Relaxed point defects in ZrNHfC (P4/mmm)

Each is one defect in a periodic cell, named by the atoms that it adds and removes. Nearby atoms may have rearranged, and its site needn't be the most stable one. Unless it was free, the lattice is the bulk crystal's, which may come from another functional.

One interstitial H atom (C4HHf4N4Zr4), relaxed in r2SCAN with the lattice free:
17
Lattice="3.2421 3.2883 -4.6212 -6.5283 0 -0.0312 -3.2421 3.2883 4.6212" pbc="T T T"
Hf -4.882 1.648 -2.327
C -3.259 3.304 -2.333
C 0.053 3.304 -2.338
H -0.894 3.304 -1.686
Zr -6.526 0.016 -0.02
Zr -3.253 0.016 -0.028
N -1.614 1.649 0.003
N -4.871 1.664 -0.019
Zr -6.477 3.304 0.044
Zr -3.221 3.304 -0.021
N -4.871 4.944 -0.019
N -1.614 4.959 0.003
Hf -8.124 1.672 2.294
Hf -4.898 1.72 2.271
C -6.497 3.304 2.292
C -3.234 3.304 2.306
Hf -4.898 4.889 2.271
